Computed properties of ScTa2Ga4 (I4/mmm)

The starting structure is a guess, made by putting other elements into another crystal's structure, and relaxing or resizing it with learned potentials.

We optimised the atoms and lattice with plane-wave r2SCAN in VASP, keeping the symmetry. For comparison we relaxed it with the machine-learned potential MACE-MPA-0.

Computing times, on virtual CPUs of a shared Intel Xeon server
Method | k-points | One run
r2SCAN (VASP) | 8×8×8 | not given
r2SCAN (GPAW) | 8×8×8 | 1.9 min on 8 CPUs
r2SCAN-L (VASP) | 8×8×8 | not given
MACE-MPA-0 | n/a | under 1 s on 1 CPU
One run is the wall time to compute the 7-atom cell from scratch, at fixed geometry with those k-points, plus any analysis of its bands, orbitals and charges, which differs between methods.

The density of states is a broadened average over interpolated bands, and can be 20% or more from the value at the Fermi level itself.

The crystal is tetragonal, I4/mmm (No. 139), with a = 6.606 Å, c = 5.493 Å. Its sites are Sc 2a (0, 0, 0); Ga 8h (0.302, 0.302, 0); Ta 4d (0, 1/2, 1/4).

At 0 K, MACE-MPA-0 finds no imaginary vibration in a supercell of 56 atoms.

Method | Formation energy (eV/atom) | Volume per atom (Å³) | Bulk modulus (GPa) | Density of states at E_F (states/eV per atom)
r2SCAN | −0.421 | 17.12 | n/a | 0.35
MACE-MPA-0 | −0.352 | 17.20 | 123 | n/a

It has no band gap in r2SCAN, and the states at the Fermi level are mainly Ta d and Sc d.